Relaxed crystal structures

FeIrO4 (I41md), relaxed in r2SCAN+rVV10:
{"group": "I4_1md", "cell": {"a": 6.315, "c": 6.151}, "sites": [["Fe", "4a", 0, 0, 0], ["Ir", "4a", 0, 0, 0.4867], ["O", "8b", 0, 0.2001, 0.241], ["O", "8b", 0, 0.1961, 0.7362]]}

IrO2 (P42/mnm), relaxed in r2SCAN+rVV10:
{"group": "P4_2/mnm", "cell": {"a": 4.472, "c": 3.16}, "sites": [["Ir", "2a", 0, 0, 0], ["O", "4f", 0.3088, 0.3088, 0]]}
